Relaxed structures: Mn3Ru on amorphous HfSiO4

The learned potential PET-MAD made the oxide and the electrode by melting and quenching. DFT then relaxed the atoms toward forces of 0.1 eV/Å.

A periodic stack of oxide and electrode (Hf19Mn74O76Ru24Si19), relaxed in r2SCAN:
212
Lattice="10.5 0 0 0 10.5 0 0 0 27.1611" pbc="T T T"
O 5.428 2.588 0.026
O 10.03 7.55 0.05
O 3.727 0.499 0.152
O 1.356 9.656 0.322
Hf 8.285 6.055 0.396
O 4.377 8.266 0.527
O 9.984 2.643 0.605
O 6.933 4.66 0.796
Si 5.675 3.716 1.144
O 4.222 4.562 1.256
O 9.126 10.276 1.315
Hf 0.826 6.661 1.631
O 2.935 6.552 1.877
Si 1.64 9.778 1.909
O 7.646 7.34 2.036
O 9.653 5.626 2.073
Si 4.573 8.844 2.1
O 5.911 9.789 2.084
Hf 9.796 1.597 2.181
O 1.579 4.484 2.33
Si 3.111 5.009 2.416
Hf 7.762 9.276 2.426
O 3.155 9.578 2.416
O 0.683 8.589 2.543
O 1.122 0.687 2.587
O 5.911 3.092 2.607
O 8.013 1.608 3.111
O 4.891 7.747 3.238
Si 7.109 2.862 3.692
O 1.063 6.517 3.724
O 0.018 2.64 3.779
O 8.024 4.246 3.76
Hf 0.059 4.715 3.902
O 3.753 4.766 3.859
Hf 7.807 6.315 3.904
O 8.649 8.58 4.072
Hf 0.08 8.055 4.629
Hf 1.54 1.504 4.656
O 9.475 6.187 4.923
O 0.95 10.033 5.034
O 3.393 1.884 5.074
O 6.425 2.548 5.114
O 1.53 4.267 5.236
O 6.459 6.619 5.186
O 4.215 9.555 5.241
Si 2.986 4.987 5.308
Hf 4.736 7.616 5.268
O 3.103 6.562 5.603
Hf 4.871 2.396 6.302
O 3.94 4.236 6.398
O 0.928 1.369 6.53
O 0.381 8.281 6.557
Si 4.155 9.797 6.849
Si 0.909 10.106 6.793
O 4.926 0.656 7.289
O 4.909 8.405 7.28
O 2.549 9.877 7.258
Ru 1.354 2.739 8.102
Mn 3.474 4.514 8.237
Mn 10.268 8.633 8.323
Mn 9.919 0.15 9.143
Mn 1.935 9.825 9.23
Ru 5.694 1.993 9.274
Ru 5.653 7.854 9.287
Mn 1.262 7.291 9.379
Mn 10.121 2.906 9.481
Mn 3.289 6.384 9.467
Mn 1.54 4.776 9.574
Ru 8.558 7.955 9.583
Mn 6.637 10.187 9.605
Mn 5 4.848 9.724
Mn 1.693 1.326 9.843
Mn 8.226 1.578 9.796
Mn 3.26 2.978 9.754
Ru 9.139 4.965 9.771
Mn 6.979 5.957 10.007
Mn 3.32 8.64 10.21
Mn 7.029 3.64 10.59
Mn 0.177 9.124 10.733
Mn 10.457 6.479 10.825
Ru 4.048 0.655 11.014
Mn 8.412 9.974 10.992
Mn 10.292 1.171 11.117
Mn 5.018 3.062 11.337
Mn 3.25 4.811 11.282
Mn 4.634 6.894 11.321
Mn 5.766 9.188 11.312
Mn 2.128 6.787 11.556
Mn 8.804 2.868 11.694
Ru 0.408 4.089 11.691
Mn 7.021 7.427 11.663
Mn 1.708 10.41 11.723
Ru 6.611 1.098 11.783
Ru 2.532 2.446 12.117
Mn 5.788 5.282 12.144
Ru 9.245 7.776 12.301
Ru 8.343 5.235 12.39
Mn 3.506 8.811 12.37
Mn 10.09 10.093 13.059
Mn 8.665 1.332 13.186
Mn 6.809 3.254 13.151
Mn 4.656 1.845 13.252
Mn 0.181 6.096 13.261
Ru 1.377 8.36 13.308
Mn 4.204 4.151 13.444
Mn 1.999 4.72 13.39
Ru 7.589 9.463 13.389
Mn 5.11 10.027 13.376
Ru 0.595 1.78 13.535
Mn 5.462 7.681 13.499
Mn 2.776 0.316 13.632
Mn 3.439 6.593 13.614
Mn 9.497 3.747 14.004
Mn 7.483 7.014 14.212
Mn 6.715 1.01 14.413
Mn 5.591 5.444 14.592
Mn 9.704 8.194 14.634
Mn 2.868 2.726 14.87
Mn 7.601 4.598 15.011
Mn 0.782 4.293 15.147
Mn 1.513 6.699 15.061
Ru 3.407 8.919 15.102
Mn 0.834 10.138 15.099
Mn 5.506 3.066 15.18
Mn 4.505 0.836 15.283
Mn 8.246 2.413 15.294
Mn 9.476 6.033 15.338
Mn 6.067 9.279 15.437
Mn 3.24 4.94 15.58
Ru 8.877 10.477 15.595
Mn 0.187 1.962 15.834
Mn 4.858 7.074 15.856
Mn 2.386 0.892 16.174
Mn 8.226 8.21 16.308
Mn 6.481 1.127 16.693
Ru 7.116 6.1 16.833
Mn 0.277 8.41 16.751
Ru 9.357 4.076 16.9
Mn 4.9 4.826 16.938
Mn 0.915 5.723 16.967
Ru 1.696 3.319 17.115
Ru 4.201 2.43 17.157
Ru 6.87 3.388 17.178
Ru 2.869 7.054 17.207
Mn 2.215 9.293 17.15
Mn 4.601 10.305 17.286
Mn 8.943 1.737 17.357
Mn 5.875 8.215 17.519
Mn 0.46 0.409 17.562
Mn 7.357 9.936 17.595
Ru 9.502 6.723 17.818
Mn 9.477 9.575 18.215
Mn 4.82 6.226 18.345
Ru 2.661 0.628 18.568
Mn 4.07 8.686 18.572
Hf 7.324 5.801 19.742
O 9.043 6.939 19.834
O 5.227 5.475 19.973
O 9.921 9.406 20.132
O 8.044 4.111 20.394
O 2.244 1.208 20.713
Hf 0.314 0.663 20.773
Si 9.819 7.944 20.849
O 9.793 2.255 21.164
O 0.747 7.306 21.231
O 4.196 2.923 21.425
Si 9.136 3.699 21.506
Hf 4.198 4.876 21.534
O 2.354 5.36 21.497
O 7.008 6.711 21.471
O 10.289 4.829 21.628
Si 3.327 1.64 21.863
Si 0.937 5.89 22.016
O 4.278 0.388 22.194
O 9.037 8.114 22.241
O 6.63 9.156 22.447
Si 7.472 7.792 22.537
O 0.496 10.402 22.653
O 8.4 3.684 22.964
O 5.115 5.792 23.042
O 6.951 1.496 23.246
O 2.465 1.997 23.214
Hf 5.707 0.034 23.436
O 0.914 6.146 23.628
Si 7.393 2.873 23.933
O 3.477 4.229 23.915
O 7.455 7.353 24.112
Si 0.826 10.164 24.205
Si 4.944 4.87 24.338
Si 2.487 3.049 24.431
O 6.083 3.731 24.356
O 2.395 10.109 24.597
O 0.982 3.498 24.739
O 0.229 8.703 24.868
O 5.493 8.889 25.057
O 4.872 0.828 25.165
O 0.004 0.612 25.312
O 8.222 2.603 25.296
Hf 0.715 6.784 25.436
Si 6.965 8.202 25.402
O 2.686 7.639 25.701
O 4.792 5.527 25.787
O 3.113 2.626 25.871
Hf 9.925 3.254 25.897
O 8.023 9.365 25.852
Hf 3.674 9.517 25.966
O 9.546 5.219 26.12
Si 4.321 1.699 26.421
O 6.978 7.142 26.609
Hf 9.867 9.629 26.572
O 1.638 5.819 27.008
Hf 3.607 6.459 27.022

A periodic stack of oxide and electrode (Hf19Mn74O76Ru24Si19), relaxed in r2SCAN:
212
Lattice="10.5 0 0 0 10.5 0 0 0 25.9094" pbc="T T T"
O 5.179 3.889 0.047
Si 3.589 4.282 0.075
O 7.22 5.428 0.127
O 3.175 5.867 0.238
Si 6.414 6.847 0.181
O 3.231 8.499 0.168
Si 2.817 10.065 0.227
Si 6.791 3.865 0.276
O 7.397 7.994 0.723
O 0.004 6.097 0.821
O 6.674 0.311 0.885
Si 10.298 10.427 0.891
O 3.936 0.392 1.041
Si 3.64 7.192 1.077
O 1.459 10.396 1.173
O 5.22 6.89 1.297
O 3.122 3.639 1.503
O 9.986 1.275 1.739
O 7.434 3.328 1.657
O 9.61 9.235 1.71
Si 5.327 0.462 1.844
Hf 7.708 9.268 2.162
O 0.331 3.436 2.377
O 2.974 7.483 2.501
Hf 0.219 5.401 2.651
O 5.567 9.578 2.726
O 5.23 1.697 2.829
Hf 8.882 2.753 2.843
Hf 1.214 1.379 3.005
Si 3.139 3.986 3.073
O 7.975 0.632 3.311
O 2.143 5.203 3.422
O 2.694 2.548 3.741
O 9.107 4.689 3.722
O 4.518 4.213 3.896
O 0.494 7.042 3.985
O 7.531 8.232 3.951
O 1.623 10.449 4.181
O 10.294 1.822 4.387
O 4.977 7.006 4.458
Hf 2.807 7.113 4.46
Hf 4.623 2.161 4.707
O 7.765 2.734 4.681
Hf 5.447 8.962 4.656
Si 7.522 1.097 4.797
O 6.021 0.568 5.116
O 3.571 8.962 5.126
Si 7.749 7.66 5.476
O 7.356 6.068 5.603
Si 0.117 7.1 5.567
Hf 5.194 5.335 5.731
Hf 8.747 4.405 5.849
O 3.253 5.791 5.917
O 8.541 0.652 5.968
O 3.486 1.216 5.978
Si 9.962 1.454 5.954
O 5.567 3.342 5.987
O 10.303 5.599 6.013
O 9.267 7.969 5.975
O 1.425 7.913 6.093
Hf 2.297 10.221 6.102
O 6.664 8.571 6.274
O 9.948 2.933 6.631
O 0.491 0.473 6.675
Mn 6.201 3.195 7.771
Ru 3.72 5.972 7.999
Ru 7.06 6 8.052
Mn 1.39 8.231 8.089
Mn 9.262 7.825 8.184
Mn 0.422 9.975 8.406
Ru 6.814 8.839 8.46
Mn 10.285 3.575 8.574
Mn 8.141 3.836 8.686
Mn 3.055 3.706 8.845
Mn 5.302 4.38 8.94
Ru 1.181 5.787 9.038
Ru 4.343 1.461 9.079
Mn 9.386 5.838 9.142
Mn 2.926 10.134 9.134
Mn 1.601 1.606 9.38
Ru 9.546 1.474 9.526
Mn 8.93 9.608 9.531
Mn 6.817 0.414 9.657
Mn 5.334 6.801 9.772
Ru 2.818 7.791 9.907
Mn 6.701 2.573 10.006
Mn 7.821 7.484 10.137
Mn 0.064 7.921 10.085
Mn 7.342 5.169 10.389
Mn 3.312 5.395 10.362
Mn 5.179 8.968 10.392
Ru 1.394 3.682 10.598
Mn 1.051 10.139 10.557
Mn 4.211 3.174 10.848
Mn 9.14 3.543 10.892
Mn 2.855 1.313 11.177
Mn 5.272 0.877 11.36
Mn 5.349 5.071 11.415
Mn 9.645 5.949 11.368
Mn 8.234 1.311 11.493
Mn 1.5 6.239 11.486
Mn 3.303 9.69 11.524
Ru 7.43 9.508 11.621
Mn 0.198 1.692 11.69
Mn 9.96 9.664 11.913
Mn 4.165 7.145 12.059
Mn 6.557 7.152 12.081
Mn 6.714 3.223 12.151
Mn 1.419 8.282 12.21
Mn 3.01 4.717 12.584
Mn 0.107 4.245 12.691
Mn 8.036 5.01 12.734
Mn 9.13 7.765 12.68
Mn 5.293 9.294 12.694
Mn 2.232 2.713 12.862
Mn 4.732 2.805 13.078
Mn 1.475 0.288 13.226
Mn 8.695 2.678 13.244
Mn 9.013 0.28 13.543
Mn 3.768 0.66 13.506
Ru 6.583 0.952 13.516
Mn 5.373 5.258 13.555
Mn 3.003 8.627 13.736
Ru 0.555 6.374 13.879
Mn 0.261 2.286 14.034
Mn 7.352 8.839 14.022
Mn 3.068 6.278 14.078
Mn 5.252 7.549 14.217
Mn 7.427 6.44 14.295
Mn 0.34 9.028 14.279
Mn 9.416 4.567 14.752
Ru 7.007 3.877 14.853
Mn 3.85 3.953 14.908
Mn 1.593 4.265 14.877
Mn 4.945 9.921 14.94
Mn 2.469 1.962 15.102
Mn 9.289 7.361 15.137
Mn 5.164 2.006 15.264
Mn 0.254 0.55 15.425
Mn 8.534 1.804 15.437
Mn 1.849 7.66 15.681
Ru 2.624 10.006 15.707
Mn 8.815 9.725 15.788
Mn 6.775 0.153 15.881
Mn 5.608 6.034 15.966
Mn 4.141 7.893 16.081
Mn 6.806 8.251 16.225
Mn 0.256 2.937 16.267
Ru 0.275 5.697 16.424
Ru 2.97 5.725 16.372
Mn 7.867 5.91 16.401
Mn 4.13 1.224 16.788
Ru 0.358 8.966 16.82
Ru 5.189 3.914 16.893
Ru 8.646 3.789 16.994
Mn 1.539 1.103 17.108
Ru 6.837 1.982 17.238
Ru 2.646 3.273 17.224
Ru 5.049 9.69 17.389
Ru 9.546 0.961 17.484
Ru 8.836 7.766 17.552
Ru 7.535 9.851 17.976
Hf 0.349 3.083 19.08
O 9.246 4.345 19.104
O 2.305 2.447 19.319
O 9.167 7.024 19.515
O 10.075 1.328 19.608
Si 8.52 5.506 19.94
O 6.932 5.467 19.965
O 7.716 0.688 20.518
O 3.833 4.184 20.576
Si 2.789 3.007 20.803
O 6.039 2.743 20.871
Si 9.194 1.239 20.98
Si 9.839 7.205 21.051
O 0.916 7.386 21.14
O 1.349 3.677 21.308
Hf 5.636 4.678 21.254
Si 6.481 1.31 21.408
O 9.273 5.679 21.417
O 9.122 2.773 21.532
O 5.313 0.223 21.563
O 9.034 8.309 21.885
O 3.149 1.959 22.004
O 9.851 0.275 22.059
O 1.999 9.78 22.317
O 4.54 6.056 22.407
O 6.591 7.706 22.391
Hf 2.051 7.736 22.745
Hf 3.79 0.184 22.836
O 6.894 4.588 22.811
O 7.221 1.625 22.889
Si 5.215 7.309 23.144
Si 7.972 8.171 23.117
O 4.037 8.462 23.059
Hf 8.344 3.476 23.238
Hf 1.306 3.783 23.381
Hf 0.533 0.06 23.593
O 1.49 5.936 23.591
O 0.562 2.034 23.755
O 7.66 9.544 23.9
O 9.952 4.502 24.066
O 8.613 7.093 24.143
O 0.696 8.299 24.1
O 5.094 0.519 24.342
O 2.466 0.123 24.679
Hf 6.93 0.671 24.68
O 2.796 3.693 24.729
O 5.639 7.12 24.701
Hf 10.361 6.449 24.779
O 7.463 2.829 25.079
O 9.858 0.029 25.286

A periodic stack of oxide and electrode (Hf19Mn74O76Ru24Si19), relaxed in r2SCAN:
212
Lattice="10.5 0 0 0 10.5 0 0 0 26.0332" pbc="T T T"
Si 9.271 6.482 0.018
O 5.501 6.481 0.307
O 8.878 8.071 0.321
Hf 5.648 3.132 0.406
Si 1.692 6.961 0.381
O 6.059 1.075 0.468
O 9.276 0.457 0.735
O 6.013 9.019 0.74
O 3.795 10.327 0.711
O 1.691 8.462 0.996
O 4.046 4.396 1.124
Si 5.281 10.371 1.294
O 8.946 5.856 1.502
Si 5.562 7.604 1.469
Hf 2.032 0.139 1.606
O 0.087 3.634 1.756
O 1.848 6.041 1.751
Hf 2.027 3.832 1.891
O 2.605 1.948 1.999
O 6.516 3.676 2.231
O 4.149 7.764 2.213
Si 9.309 0.542 2.382
O 6.731 7.239 2.48
Hf 8.561 7.773 2.602
Hf 8.878 3.943 2.704
O 8.468 9.717 2.797
O 5.36 -0.001 2.87
O 0.369 0.291 2.887
O 8.756 1.964 2.908
Hf 2.336 7.531 3.079
O 0.278 7.825 3.398
O 2.625 9.587 3.54
O 5.006 5.335 3.737
Si 5.916 3.965 3.774
O 2.193 4.176 3.81
O 9.837 4.884 4.149
O 5.098 2.725 4.379
Hf 4.736 9.662 4.52
O 7.263 4.367 4.604
O 8.578 7.506 4.595
O 3.089 6.79 4.732
O 5.399 7.862 4.831
O 1.246 2.007 4.949
Si 4.681 6.414 4.907
Si 10.087 7.924 4.886
Hf 1.429 0.112 5.034
Si 1.9 3.451 5.202
O 10.344 9.391 5.483
O 5.984 0.285 5.566
O 3.377 0.201 5.726
Si 10.191 5.252 5.662
O 0.342 6.785 5.804
O 3.211 3.329 6.158
O 0.864 4.274 6.162
Hf 4.78 1.916 6.263
O 5.211 5.69 6.293
O 6.52 2.848 6.669
O 8.946 5.211 6.682
Hf 6.985 4.735 6.8
Mn 6.706 10.329 7.157
Mn 1.331 7.574 7.508
Mn 0.108 9.511 7.484
Mn 3.039 9.854 7.604
Mn 8.793 0.687 7.942
Mn 3.14 4.128 7.881
Mn 4.389 5.777 8.111
Mn 7.136 2.031 8.243
Ru 9.648 3.067 8.233
Mn 8.349 8.637 8.242
Mn 0.631 1.034 8.26
Ru 5.644 8.657 8.381
Mn 3.153 7.517 8.629
Mn 5.193 0.61 8.842
Mn 2.952 1.04 8.783
Ru 8.887 5.856 8.857
Mn 4.467 3.018 9.13
Ru 1.383 5.61 9.112
Mn 0.015 7.736 9.293
Mn 1.573 9.264 9.385
Mn 6.78 6.925 9.498
Mn 7.41 10.166 9.455
Ru 1.99 3.163 9.787
Mn 5.979 4.833 9.778
Mn 9.857 9.997 9.767
Mn 7.645 3.527 9.876
Mn 9.394 1.717 10.084
Ru 3.873 9.407 10.133
Mn 4.739 7.026 10.312
Mn 9.889 4.077 10.362
Mn 3.541 5.106 10.415
Mn 1.169 0.988 10.468
Ru 6.344 1.655 10.667
Ru 8.421 8.178 10.71
Mn 2.114 7.287 10.917
Mn 3.674 1.369 11.002
Mn 10.147 6.309 11.001
Mn 7.901 5.389 11.195
Mn 6.077 9.382 11.31
Mn 4.634 3.343 11.403
Mn 8.094 0.163 11.479
Mn 1.353 4.948 11.484
Mn 1.934 9.732 11.636
Mn 0.54 2.731 11.863
Mn 0.108 8.524 11.896
Mn 8.63 2.506 12.102
Mn 5.404 5.503 12.094
Mn 10.188 0.441 12.166
Mn 6.633 7.384 12.175
Mn 4.234 7.818 12.306
Mn 2.77 3.392 12.459
Ru 4.105 10.117 12.719
Mn 2.113 1.25 12.779
Ru 6.528 3.322 12.754
Mn 9.62 4.472 12.811
Mn 8.87 6.798 12.911
Ru 3.085 5.869 12.959
Mn 6.52 0.661 13.075
Mn 0.739 6.492 13.201
Ru 8.408 9.144 13.309
Mn 2.059 8.326 13.524
Mn 4.406 1.916 13.594
Mn 7.302 5.412 13.593
Mn 5.997 8.967 13.825
Mn 0.058 2.204 13.955
Mn 1.114 4.457 14.045
Mn 0.476 10.105 13.962
Mn 8.596 1.103 14.05
Ru 5.291 6.67 14.33
Ru 4.513 4.201 14.495
Mn 10.168 7.934 14.47
Mn 8.555 3.455 14.605
Mn 2.567 0.212 14.686
Mn 2.287 2.602 14.815
Mn 9.382 5.56 14.958
Mn 3.857 8.662 14.989
Mn 4.99 0.199 15.127
Ru 6.469 2.443 15.242
Mn 7.754 7.408 15.155
Mn 2.774 6.54 15.253
Mn 7.229 10.245 15.356
Mn 6.907 4.927 15.643
Ru 9.545 9.855 15.894
Ru 0.166 3.507 16.033
Mn 0.755 6.077 15.96
Ru 1.546 8.72 15.981
Mn 0.929 0.874 16.139
Mn 3.977 2.112 16.207
Ru 8.754 1.692 16.31
Ru 5.785 8.408 16.327
Ru 2.601 4.424 16.385
Mn 9.46 7.521 16.488
Ru 4.807 5.802 16.619
Ru 3.368 10.363 16.972
Ru 6.059 0.756 17.132
Mn 3.595 7.727 17.149
Mn 5.133 3.415 17.194
Mn 1.913 2.232 17.369
Si 3.917 1.425 18.666
O 3.252 7.966 18.954
O 4.79 2.898 19.051
O 2.348 1.844 19.326
O 4.623 0.676 20.066
Si 3.205 7.026 20.212
O 1.891 6.067 20.37
O 4.553 6.16 20.532
O 7.266 2.533 20.657
Hf 5.349 2.527 20.954
Hf 1.613 1.79 21.228
O 10.18 1.768 21.332
O 3.155 8.03 21.585
Si 1.315 5.278 21.672
Hf 4.244 10.077 21.717
O 1.826 3.748 21.782
O 5.859 8.896 21.817
O 8.219 10.151 21.808
O 6.78 5.526 21.883
O 10.242 5.457 21.874
O 2.065 10.381 21.92
Hf 8.345 1.607 21.965
Si 5.211 5.71 21.95
O 3.633 1.91 22.088
O 4.682 4.152 22.159
O 5.967 1.08 22.463
Si 7.35 8.968 22.47
O 8.24 7.638 22.572
Hf 8.513 5.699 22.804
O 2.174 5.873 22.953
Si 3.071 7.226 23.073
O 8.38 3.472 23.187
O 4.604 6.658 23.161
O 1.617 1.872 23.593
Hf 3.396 3.315 23.615
O 4.048 10.157 23.743
Hf 1.791 10.159 23.909
O 2.323 8.261 24.022
O 7.09 9.401 24.103
O 10.367 9.763 24.141
Hf 5.712 0.518 24.339
O 8.044 1.24 24.29
Si 8.486 2.795 24.661
O 4.618 2.161 24.753
O 4.761 4.53 24.82
O 8.55 5.833 24.783
Si 1.061 2.293 25.093
O 10.032 2.762 25.122
Hf 8.819 9.829 25.248
O 2.088 3.482 25.448
O 2.979 6.412 25.57
O 7.455 3.395 25.735
O 0.353 6.506 25.661
O 1.384 0.822 25.773
Si 4.259 5.532 25.975

A periodic stack of oxide and electrode (Hf19Mn74O76Ru24Si19), relaxed in r2SCAN:
212
Lattice="10.5 0 0 0 10.5 0 0 0 26.1219" pbc="T T T"
O 3.433 10.246 0.131
O 5.342 8.386 0.224
O 10.051 8.884 0.166
Hf 1.371 9.599 0.22
O 1.473 3.531 0.286
Si 8.491 9.076 0.394
O 8.086 0.157 0.602
Hf 7.076 4.45 0.578
Hf 10.237 4.778 1.009
O 1.008 0.796 1.072
O 3.948 2.104 1.051
O 2.38 8.056 1.303
O 6.92 2.432 1.662
O 8.031 8.252 1.7
Si 7.307 0.843 1.819
Hf 1.892 2.321 1.815
Hf 4.445 9.165 1.754
O 8.323 5.417 1.874
O 5.445 4.56 2.051
O 5.842 0.236 2.232
O 0.173 6.639 2.199
O 0.172 3.328 2.523
Si 1.447 7.603 2.577
Hf 5.066 2.582 2.815
O 3.136 10.298 2.844
O 4.754 7.614 2.897
O 0.779 9.091 2.985
O 8.366 0.708 3.127
Hf 8.746 6.989 3.083
O 3.146 3.135 3.313
Hf 5.23 5.911 3.676
Si 1.813 10.136 3.73
O 1.323 1.219 3.816
O 2.259 7.032 3.834
O 6.938 6.761 4.208
Hf 10.062 2.428 4.255
O 5.777 3.859 4.409
O 8.732 8.707 4.352
O 9.42 5.666 4.536
Si 8.494 10.296 4.488
O 4.647 1.49 4.601
O 8.279 3.067 4.674
O 2.112 9.59 5.205
O 9.655 0.588 5.31
Hf 2.831 2.345 5.26
O 7.065 10.242 5.287
O 0.85 3.133 5.527
Si 6.939 3.465 5.459
O 4.408 6.284 5.532
Hf 2.874 7.77 5.651
Hf 6.971 8.199 5.78
O 4.914 8.876 5.88
Si 8.812 5.615 6.003
O 3.132 4.013 6.216
O 7.315 4.868 6.245
Hf 5.308 0.446 6.278
O 6.502 2.244 6.421
O 1.556 6.567 6.569
O 8.559 7.105 6.562
O 3.361 1.136 6.871
Hf 1.28 4.623 7.027
O 9.732 4.753 7.003
Mn 10.335 0.166 7.187
Mn 4.152 5.201 7.343
Mn 4.933 7.304 7.271
Mn 6.529 5.367 8.117
Mn 6.583 2.399 8.325
Mn 0.238 9.046 8.278
Mn 1.934 0.751 8.367
Ru 2.27 7.126 8.525
Ru 8.295 10.163 8.508
Mn 4.268 1.218 8.606
Ru 6.627 8.229 8.577
Ru 9.232 7.288 8.662
Mn 5.078 3.821 8.929
Mn 9.32 4.724 8.937
Mn 4.22 8.933 9.063
Mn 5.933 0.036 9.216
Ru 0.676 2.788 9.175
Mn 2.84 4.656 9.34
Mn 10.297 0.472 9.512
Ru 8.616 2.345 9.467
Ru 4.642 6.375 9.497
Mn 1.969 9.543 9.626
Mn 3.153 2.56 9.894
Mn 0.659 5.394 9.86
Mn 7.197 4.249 9.981
Mn 7.135 6.507 10.128
Mn 0.651 7.656 10.521
Mn 8.712 8.607 10.603
Ru 5.583 2.101 10.691
Ru 7.915 0.397 10.902
Mn 1.681 1.118 10.855
Mn 9.196 6.269 10.884
Mn 3.51 8.032 10.95
Ru 3.954 0.101 11.116
Ru 6.071 8.94 11.09
Mn 1.454 3.68 11.229
Mn 4.621 4.44 11.239
Mn 2.737 5.973 11.181
Mn 9.482 4.088 11.434
Mn 10.227 1.955 11.577
Mn 10.162 9.977 11.594
Mn 7.695 2.478 11.912
Mn 5.444 6.748 11.885
Mn 3.404 2.428 12.099
Ru 1.81 9.311 12.132
Ru 7.064 4.895 12.248
Mn 0.668 5.665 12.409
Mn 7.677 7.409 12.442
Mn 10.072 7.77 12.592
Mn 6.046 0.415 12.651
Mn 2.851 4.504 13.008
Mn 4.156 8.803 13
Mn 8.039 9.76 13.141
Mn 1.591 1.068 13.204
Ru 5.556 2.967 13.179
Mn 9.542 1.06 13.414
Mn 4.074 6.252 13.393
Ru 0.567 3.32 13.544
Mn 8.997 5.764 13.493
Mn 2.069 7.299 13.499
Mn 8.657 3.433 13.637
Mn 6.04 8.474 13.778
Ru 4.03 0.669 13.926
Mn 7.405 1.548 14.15
Mn 6.463 6.224 14.299
Ru 0.069 9.441 14.25
Mn 2.796 2.69 14.525
Mn 2.452 9.417 14.525
Mn 8.398 8.018 14.636
Mn 0.162 6.849 14.771
Mn 1.91 5.166 15.03
Ru 4.589 4.534 15.104
Mn 6.364 10.359 15.124
Mn 7.194 3.965 15.204
Mn 0.827 1.138 15.332
Mn 4.293 7.109 15.45
Mn 5.278 2.172 15.478
Mn 9.339 2.183 15.62
Ru 9.924 4.559 15.586
Mn 8.69 10.402 15.584
Mn 8.245 6.143 15.968
Ru 4.341 9.504 16.036
Mn 2.104 7.383 16.053
Mn 6.508 8.148 16.074
Mn 1.367 3.161 16.183
Mn 2.942 0.96 16.265
Mn 6.081 5.932 16.523
Mn 7.214 1.759 16.582
Ru 9.885 8.266 16.603
Mn 3.52 2.926 16.721
Ru 1.457 9.636 16.654
Mn 0.644 6.029 16.985
Ru 3.137 5.36 17.139
Mn 8.286 3.565 17.164
Mn 7.269 9.747 17.261
Mn 5.361 0.873 17.396
Ru 5.71 3.76 17.405
Mn 8.068 7.436 17.594
O 0.191 5.472 18.971
Hf 4.095 2.93 19.24
O 2.799 4.579 19.222
O 7.303 9.861 19.258
O 8.417 4.154 19.38
O 8.203 6.848 19.412
O 5.173 1.051 19.497
O 5.836 3.84 19.745
Si 9.194 5.567 19.677
Si 1.496 5.118 19.989
Si 6.611 0.588 20.113
O 7.565 1.87 20.351
Si 7.269 3.456 20.38
Hf 7.233 8.294 20.626
O 1.8 6.514 20.7
O 0.988 3.955 20.986
O 9.517 5.661 21.234
O 5.567 7.484 21.253
O 6.641 10.183 21.527
O 1.707 8.916 21.73
O 7.44 4.017 21.884
O 8.596 7.979 21.987
O 1.475 1.663 22.118
O 3.301 3.577 22.101
Si 1.807 7.356 22.073
Si 1.702 3.244 22.263
Si 9.387 6.651 22.508
O 5.53 2.013 22.681
O 3.287 7.008 22.745
Si 4.913 6.979 22.655
Hf 2.178 10.465 22.828
O 5.528 5.441 22.884
O 0.443 6.938 22.934
O 4.081 10.079 22.973
Si 7.075 4.818 23.253
Hf 5.783 0.282 23.367
O 8.316 5.856 23.495
Hf 4.484 3.468 23.703
O 1.142 3.839 23.672
O 5.643 7.835 23.83
O 1.352 9.941 24.437
O 6.537 3.881 24.482
O 3.432 1.93 24.578
O 3.317 4.691 24.831
Si 1.733 4.497 25.063
O 7.668 8.579 25.185
O 5.639 0.847 25.319
Si 6.317 7.663 25.332
O 0.746 5.663 25.611
Si 4.128 1.139 25.823
O 6.618 6.157 25.781
O 8.877 3.894 26.097
